Relaxed structures from a DFT study of CH3CH2CH2CH2 adsorbed on Ni/Si-terminated NiSi(111)

They can include metastable forms and reference structures, such as a clean host or a free molecule. Learned potentials proposed many of the starting structures, and made any amorphous part.

A slab (C4H9Ni42Si48), relaxed in rev-vdW-DF2 with the first 51 atoms held:
103
Lattice="12.2077 0 0 -3.6401 9.4845 0 0 0 27.5" pbc="T T F"
Si 10.925 0.632 6
Si 5.643 3.794 6
Si 0.36 6.955 6
Ni 10.224 2.833 6.214
Ni 4.942 5.995 6.214
Ni -0.341 9.156 6.214
Si 5.426 0.475 6.349
Si 0.144 3.637 6.349
Si 7.069 6.798 6.349
Si 1.746 1.488 6.425
Si 8.671 4.65 6.425
Si 3.389 7.811 6.425
Ni 3.874 2.291 6.56
Ni -1.409 5.453 6.56
Ni 5.516 8.614 6.56
Si 8.455 1.331 6.774
Si 3.172 4.492 6.774
Si -2.11 7.654 6.774
Ni 6.365 2.25 7.511
Ni 1.083 5.412 7.511
Ni 8.008 8.573 7.511
Ni -0.119 1.743 7.78
Ni 6.806 4.905 7.78
Ni 1.523 8.066 7.78
Si 9.998 2.662 8.517
Si 4.716 5.824 8.517
Si -0.567 8.985 8.517
Ni 2.372 1.702 8.731
Ni 9.297 4.863 8.731
Ni 4.015 8.025 8.731
Si 6.102 0.357 8.942
Si 4.499 2.505 8.866
Si 0.82 3.518 8.942
Si -0.783 5.667 8.866
Si 7.745 6.68 8.942
Si 6.142 8.828 8.866
Ni 8.229 1.16 9.077
Ni 2.947 4.321 9.077
Ni -2.336 7.483 9.077
Si 0.603 0.2 9.291
Si 7.528 3.361 9.291
Si 2.246 6.522 9.291
Ni 10.721 1.119 10.028
Ni 5.438 4.28 10.028
Ni 0.156 7.441 10.028
Ni 4.236 0.612 10.296
Ni -1.046 3.773 10.296
Ni 5.879 6.934 10.296
Si 2.147 1.531 11.033
Si 9.072 4.692 11.033
Si 3.789 7.854 11.033
Ni 6.722 0.554 11.229
Ni 1.443 3.721 11.225
Ni 8.348 6.886 11.259
Si 8.858 1.35 11.407
Si 3.583 4.52 11.427
Si -1.71 7.662 11.418
Si 5.166 2.368 11.481
Si -0.117 5.528 11.503
Si 6.81 8.701 11.459
Ni 0.381 0.008 11.575
Ni 7.303 3.164 11.565
Ni 2.026 6.329 11.575
Si -0.312 2.229 11.793
Si 6.602 5.379 11.779
Si 1.32 8.546 11.799
Ni 9.773 3.139 12.536
Ni -0.801 9.46 12.542
Ni 4.48 6.311 12.614
Ni 4.927 8.947 12.825
Ni 3.282 2.61 12.852
Ni -2.017 5.783 12.871
Si 6.555 0.271 13.631
Si 1.273 3.469 13.63
Ni 5.734 2.511 13.702
Ni 0.429 5.697 13.729
Si 8.144 6.626 13.651
Ni 7.366 8.856 13.668
Si 0.929 0.045 13.934
Si 7.868 3.192 13.912
Si 2.555 6.403 13.936
Si 9.512 1.231 14.009
Ni -0.491 1.872 13.985
Si 4.216 4.381 14.002
Ni 6.428 5.017 13.96
Si -1.085 7.569 14.035
Ni 1.118 8.201 13.994
Si 4.198 0.918 14.236
Si -1.092 4.074 14.246
Si 5.773 7.308 14.309
H 6.748 5.037 16.193
C 5.335 7.462 16.164
H 4.359 6.973 16.332
H 5.17 8.544 16.315
H 7.373 7.379 16.893
H 4.392 4.871 17.084
C 6.391 6.944 17.149
C 6.508 5.421 17.213
C 5.267 4.704 17.733
H 5.43 3.617 17.779
H 7.381 5.151 17.831
H 6.146 7.321 18.159
H 5.003 5.052 18.744

A slab (C4H9Ni42Si48), relaxed in rev-vdW-DF2 with the first 51 atoms held:
103
Lattice="12.2077 0 0 -3.6401 9.4845 0 0 0 27.5" pbc="T T F"
Si 10.925 0.632 6
Si 5.643 3.794 6
Si 0.36 6.955 6
Ni 10.224 2.833 6.214
Ni 4.942 5.995 6.214
Ni -0.341 9.156 6.214
Si 5.426 0.475 6.349
Si 0.144 3.637 6.349
Si 7.069 6.798 6.349
Si 1.746 1.488 6.425
Si 8.671 4.65 6.425
Si 3.389 7.811 6.425
Ni 3.874 2.291 6.56
Ni -1.409 5.453 6.56
Ni 5.516 8.614 6.56
Si 8.455 1.331 6.774
Si 3.172 4.492 6.774
Si -2.11 7.654 6.774
Ni 6.365 2.25 7.511
Ni 1.083 5.412 7.511
Ni 8.008 8.573 7.511
Ni -0.119 1.743 7.78
Ni 6.806 4.905 7.78
Ni 1.523 8.066 7.78
Si 9.998 2.662 8.517
Si 4.716 5.824 8.517
Si -0.567 8.985 8.517
Ni 2.372 1.702 8.731
Ni 9.297 4.863 8.731
Ni 4.015 8.025 8.731
Si 6.102 0.357 8.942
Si 4.499 2.505 8.866
Si 0.82 3.518 8.942
Si -0.783 5.667 8.866
Si 7.745 6.68 8.942
Si 6.142 8.828 8.866
Ni 8.229 1.16 9.077
Ni 2.947 4.321 9.077
Ni -2.336 7.483 9.077
Si 0.603 0.2 9.291
Si 7.528 3.361 9.291
Si 2.246 6.522 9.291
Ni 10.721 1.119 10.028
Ni 5.438 4.28 10.028
Ni 0.156 7.441 10.028
Ni 4.236 0.612 10.296
Ni -1.046 3.773 10.296
Ni 5.879 6.934 10.296
Si 2.147 1.531 11.033
Si 9.072 4.692 11.033
Si 3.789 7.854 11.033
Ni 6.725 0.559 11.226
Ni 8.365 6.876 11.223
Ni 1.423 3.725 11.259
Si 8.865 1.356 11.427
Si 3.572 4.501 11.418
Si -1.709 7.676 11.406
Si 5.166 2.367 11.502
Si -0.117 5.54 11.463
Si 6.812 8.69 11.486
Ni 0.378 0.009 11.576
Ni 7.309 3.168 11.576
Ni 2.022 6.33 11.576
Si -0.323 2.22 11.768
Si 6.601 5.384 11.797
Si 1.328 8.552 11.792
Ni 4.479 6.298 12.544
Ni -0.795 9.464 12.539
Ni 9.763 3.147 12.611
Ni -1.999 5.783 12.83
Ni 3.265 2.621 12.869
Ni 4.925 8.932 12.854
Si 6.556 0.303 13.631
Si 8.195 6.597 13.618
Ni 5.715 2.534 13.727
Si 1.214 3.455 13.657
Ni 0.434 5.689 13.678
Ni 7.374 8.832 13.711
Si 0.942 0.024 13.937
Ni -0.495 1.839 13.934
Si 7.844 3.244 13.939
Si 2.565 6.362 13.935
Si 9.503 1.219 14.008
Si 4.199 4.405 14.033
Ni 6.4 5.037 13.991
Si -1.056 7.553 14.001
Ni 1.148 8.194 13.984
Si 4.194 0.913 14.242
Si 5.838 7.237 14.241
Si -1.149 4.13 14.317
H 9.108 5.702 16.111
C -1.585 4.152 16.177
H 9.935 3.306 16.358
H -1.49 6.289 16.551
H -0.653 3.917 16.721
C 10.009 5.453 16.703
H 8.074 6.925 18.072
C 9.616 5.39 18.179
H 8.913 4.553 18.329
H -2.532 7.541 18.532
C 8.98 6.695 18.654
H -1.699 5.159 18.787
H 8.695 6.645 19.714

A slab (C4H9Ni42Si48), relaxed in rev-vdW-DF2 with the first 51 atoms held:
103
Lattice="12.2077 0 0 -3.6401 9.4845 0 0 0 27.5" pbc="T T F"
Si 10.925 0.632 6
Si 5.643 3.794 6
Si 0.36 6.955 6
Ni 10.224 2.833 6.214
Ni 4.942 5.995 6.214
Ni -0.341 9.156 6.214
Si 5.426 0.475 6.349
Si 0.144 3.637 6.349
Si 7.069 6.798 6.349
Si 1.746 1.488 6.425
Si 8.671 4.65 6.425
Si 3.389 7.811 6.425
Ni 3.874 2.291 6.56
Ni -1.409 5.453 6.56
Ni 5.516 8.614 6.56
Si 8.455 1.331 6.774
Si 3.172 4.492 6.774
Si -2.11 7.654 6.774
Ni 6.365 2.25 7.511
Ni 1.083 5.412 7.511
Ni 8.008 8.573 7.511
Ni -0.119 1.743 7.78
Ni 6.806 4.905 7.78
Ni 1.523 8.066 7.78
Si 9.998 2.662 8.517
Si 4.716 5.824 8.517
Si -0.567 8.985 8.517
Ni 2.372 1.702 8.731
Ni 9.297 4.863 8.731
Ni 4.015 8.025 8.731
Si 6.102 0.357 8.942
Si 4.499 2.505 8.866
Si 0.82 3.518 8.942
Si -0.783 5.667 8.866
Si 7.745 6.68 8.942
Si 6.142 8.828 8.866
Ni 8.229 1.16 9.077
Ni 2.947 4.321 9.077
Ni -2.336 7.483 9.077
Si 0.603 0.2 9.291
Si 7.528 3.361 9.291
Si 2.246 6.522 9.291
Ni 10.721 1.119 10.028
Ni 5.438 4.28 10.028
Ni 0.156 7.441 10.028
Ni 4.236 0.612 10.296
Ni -1.046 3.773 10.296
Ni 5.879 6.934 10.296
Si 2.147 1.531 11.033
Si 9.072 4.692 11.033
Si 3.789 7.854 11.033
Ni 6.722 0.554 11.228
Ni 1.443 3.723 11.226
Ni 8.348 6.885 11.258
Si 8.859 1.35 11.408
Si 3.584 4.525 11.425
Si -1.711 7.662 11.417
Si 5.168 2.369 11.478
Si -0.117 5.528 11.504
Si 6.809 8.701 11.461
Ni 0.381 0.008 11.574
Ni 7.305 3.165 11.566
Ni 2.026 6.33 11.574
Si -0.313 2.229 11.792
Si 6.599 5.379 11.779
Si 1.318 8.546 11.8
Ni 9.773 3.141 12.536
Ni -0.803 9.46 12.543
Ni 4.474 6.315 12.637
Ni 3.28 2.605 12.845
Ni 4.928 8.949 12.828
Ni -2.019 5.783 12.871
Si 6.551 0.272 13.627
Si 1.275 3.473 13.63
Si 8.142 6.63 13.649
Ni 5.736 2.512 13.699
Ni 0.43 5.701 13.731
Ni 7.36 8.861 13.672
Si 0.924 0.046 13.934
Si 7.869 3.196 13.917
Si 2.55 6.427 13.933
Si 9.509 1.235 14.012
Ni -0.493 1.876 13.985
Si 4.218 4.369 13.984
Ni 6.428 5.019 13.96
Si -1.09 7.57 14.034
Ni 1.109 8.21 13.997
Si 4.194 0.925 14.238
Si -1.092 4.076 14.246
Si 5.775 7.31 14.325
H 6.612 5.075 16.181
C 5.34 7.514 16.184
H 4.492 8.222 16.191
H 4.172 5.717 16.54
H 6.199 8.05 16.627
C 5.011 6.266 17.007
C 6.192 5.319 17.186
H 5.068 3.464 17.315
H 7.01 5.838 17.718
C 5.828 4.018 17.89
H 6.703 3.362 18.003
H 4.644 6.578 18.002
H 5.416 4.209 18.893

A slab (C4H9Ni42Si48), relaxed in rev-vdW-DF2 with the first 51 atoms held:
103
Lattice="12.2077 0 0 -3.6401 9.4845 0 0 0 27.5" pbc="T T F"
Si 10.925 0.632 6
Si 5.643 3.794 6
Si 0.36 6.955 6
Ni 10.224 2.833 6.214
Ni 4.942 5.995 6.214
Ni -0.341 9.156 6.214
Si 5.426 0.475 6.349
Si 0.144 3.637 6.349
Si 7.069 6.798 6.349
Si 1.746 1.488 6.425
Si 8.671 4.65 6.425
Si 3.389 7.811 6.425
Ni 3.874 2.291 6.56
Ni -1.409 5.453 6.56
Ni 5.516 8.614 6.56
Si 8.455 1.331 6.774
Si 3.172 4.492 6.774
Si -2.11 7.654 6.774
Ni 6.365 2.25 7.511
Ni 1.083 5.412 7.511
Ni 8.008 8.573 7.511
Ni -0.119 1.743 7.78
Ni 6.806 4.905 7.78
Ni 1.523 8.066 7.78
Si 9.998 2.662 8.517
Si 4.716 5.824 8.517
Si -0.567 8.985 8.517
Ni 2.372 1.702 8.731
Ni 9.297 4.863 8.731
Ni 4.015 8.025 8.731
Si 6.102 0.357 8.942
Si 4.499 2.505 8.866
Si 0.82 3.518 8.942
Si -0.783 5.667 8.866
Si 7.745 6.68 8.942
Si 6.142 8.828 8.866
Ni 8.229 1.16 9.077
Ni 2.947 4.321 9.077
Ni -2.336 7.483 9.077
Si 0.603 0.2 9.291
Si 7.528 3.361 9.291
Si 2.246 6.522 9.291
Ni 10.721 1.119 10.028
Ni 5.438 4.28 10.028
Ni 0.156 7.441 10.028
Ni 4.236 0.612 10.296
Ni -1.046 3.773 10.296
Ni 5.879 6.934 10.296
Si 2.147 1.531 11.033
Si 9.072 4.692 11.033
Si 3.789 7.854 11.033
Ni 6.722 0.554 11.229
Ni 1.443 3.721 11.225
Ni 8.349 6.886 11.255
Si 8.859 1.352 11.408
Si 3.583 4.52 11.428
Si -1.709 7.662 11.417
Si 5.167 2.368 11.481
Si -0.116 5.528 11.503
Si 6.809 8.702 11.457
Ni 0.381 0.008 11.574
Ni 7.304 3.163 11.565
Ni 2.027 6.33 11.577
Si -0.312 2.229 11.793
Si 6.602 5.379 11.779
Si 1.32 8.546 11.799
Ni 9.773 3.14 12.537
Ni -0.801 9.46 12.542
Ni 4.478 6.312 12.618
Ni 4.926 8.951 12.826
Ni 3.282 2.611 12.852
Ni -2.016 5.783 12.87
Si 6.555 0.274 13.631
Si 1.272 3.472 13.629
Si 8.145 6.63 13.64
Ni 5.734 2.513 13.702
Ni 0.429 5.699 13.73
Ni 7.365 8.861 13.664
Si 0.928 0.048 13.933
Si 7.869 3.195 13.913
Si 2.556 6.407 13.942
Si 9.511 1.233 14.012
Ni -0.492 1.875 13.986
Si 4.214 4.381 14.007
Ni 6.427 5.019 13.96
Si -1.086 7.57 14.036
Ni 1.117 8.203 13.995
Si 4.197 0.92 14.235
Si -1.093 4.076 14.249
Si 5.771 7.314 14.304
H 6.724 5.108 16.14
C 5.415 7.438 16.179
H 5.115 8.488 16.345
H 4.541 6.809 16.427
H 7.532 7.547 16.659
H 9.01 5.551 17.04
C 6.619 7.063 17.055
C 6.84 5.556 17.157
C 8.211 5.17 17.697
H 8.326 4.078 17.765
H 6.034 5.101 17.758
H 6.479 7.476 18.07
H 8.378 5.59 18.702

A slab (C4H9Ni42Si48), relaxed in rev-vdW-DF2 with the first 51 atoms held:
103
Lattice="12.2077 0 0 -3.6401 9.4845 0 0 0 27.5" pbc="T T F"
Si 10.925 0.632 6
Si 5.643 3.794 6
Si 0.36 6.955 6
Ni 10.224 2.833 6.214
Ni 4.942 5.995 6.214
Ni -0.341 9.156 6.214
Si 5.426 0.475 6.349
Si 0.144 3.637 6.349
Si 7.069 6.798 6.349
Si 1.746 1.488 6.425
Si 8.671 4.65 6.425
Si 3.389 7.811 6.425
Ni 3.874 2.291 6.56
Ni -1.409 5.453 6.56
Ni 5.516 8.614 6.56
Si 8.455 1.331 6.774
Si 3.172 4.492 6.774
Si -2.11 7.654 6.774
Ni 6.365 2.25 7.511
Ni 1.083 5.412 7.511
Ni 8.008 8.573 7.511
Ni -0.119 1.743 7.78
Ni 6.806 4.905 7.78
Ni 1.523 8.066 7.78
Si 9.998 2.662 8.517
Si 4.716 5.824 8.517
Si -0.567 8.985 8.517
Ni 2.372 1.702 8.731
Ni 9.297 4.863 8.731
Ni 4.015 8.025 8.731
Si 6.102 0.357 8.942
Si 4.499 2.505 8.866
Si 0.82 3.518 8.942
Si -0.783 5.667 8.866
Si 7.745 6.68 8.942
Si 6.142 8.828 8.866
Ni 8.229 1.16 9.077
Ni 2.947 4.321 9.077
Ni -2.336 7.483 9.077
Si 0.603 0.2 9.291
Si 7.528 3.361 9.291
Si 2.246 6.522 9.291
Ni 10.721 1.119 10.028
Ni 5.438 4.28 10.028
Ni 0.156 7.441 10.028
Ni 4.236 0.612 10.296
Ni -1.046 3.773 10.296
Ni 5.879 6.934 10.296
Si 2.147 1.531 11.033
Si 9.072 4.692 11.033
Si 3.789 7.854 11.033
Ni 6.722 0.554 11.229
Ni 1.443 3.721 11.226
Ni 8.35 6.886 11.252
Si 8.857 1.35 11.41
Si 3.584 4.518 11.429
Si -1.71 7.661 11.417
Si 5.168 2.368 11.483
Si -0.115 5.528 11.503
Si 6.81 8.702 11.459
Ni 0.381 0.007 11.574
Ni 7.305 3.169 11.574
Ni 2.028 6.329 11.577
Si -0.313 2.228 11.792
Si 6.601 5.38 11.764
Si 1.32 8.546 11.799
Ni 9.772 3.138 12.54
Ni -0.802 9.458 12.542
Ni 4.48 6.31 12.619
Ni 4.931 8.943 12.827
Ni 3.283 2.608 12.853
Ni -2.016 5.781 12.87
Si 6.556 0.265 13.629
Si 1.273 3.465 13.631
Si 8.142 6.615 13.642
Ni 5.735 2.504 13.704
Ni 0.433 5.694 13.729
Ni 7.363 8.853 13.67
Si 0.926 0.038 13.934
Si 7.87 3.183 13.931
Ni 6.432 4.994 13.928
Si 2.561 6.404 13.941
Si 9.511 1.225 14.013
Ni -0.492 1.869 13.984
Si 4.221 4.376 14.008
Si -1.084 7.565 14.036
Ni 1.118 8.197 13.994
Si 4.199 0.913 14.232
Si -1.09 4.072 14.246
Si 5.796 7.284 14.312
C 5.344 7.383 16.166
H 4.555 8.156 16.215
H 8.166 6.655 16.292
H 4.867 6.432 16.459
H 6.918 8.719 16.827
H 6.507 4.864 16.865
C 6.486 7.749 17.128
C 7.611 6.715 17.249
C 7.143 5.317 17.644
H 7.997 4.641 17.794
H 8.341 7.086 17.987
H 6.046 7.906 18.13
H 6.56 5.341 18.579
